Relaxed surfaces of Nb2S3 (P21/m)

Miller indices refer to the conventional cell with roughly a = 6.3 Å, b = 3.3 Å, c = 8.9 Å, beta = 102.9°. A slab's termination, or an adsorbate's site, needn't be the most stable one. Unless it was free, the lattice is the bulk crystal's, which may come from another functional.

A (001) slab with O added as an adsorbate (Nb8OS12), relaxed in r2SCAN with the first 10 atoms held:
21
Lattice="-6.7398 0 0 -3.3699 -6.227 0 0 0 23.2236" pbc="T T F"
S -7.972 -3.77 5.832
S -4.602 -3.77 5.832
Nb -6.287 -3.751 7.496
Nb -2.917 -3.751 7.496
S -6.287 -1.621 8.627
S -2.917 -1.621 8.627
S -7.972 -4.752 9.082
S -4.602 -4.752 9.082
Nb -4.602 -0.956 10.294
Nb -1.232 -0.956 10.294
Nb -6.233 -3.21 10.53
Nb -2.973 -3.21 10.53
S -9.701 -5.659 11.755
S -6.245 -5.66 11.753
S -7.974 -2.615 12.126
S -4.602 -2.523 12.186
Nb -1.225 -0.619 13.416
Nb -7.97 -6.023 13.606
O -7.983 -4.479 14.31
S -6.303 -0.933 14.948
S -2.886 -0.897 14.959
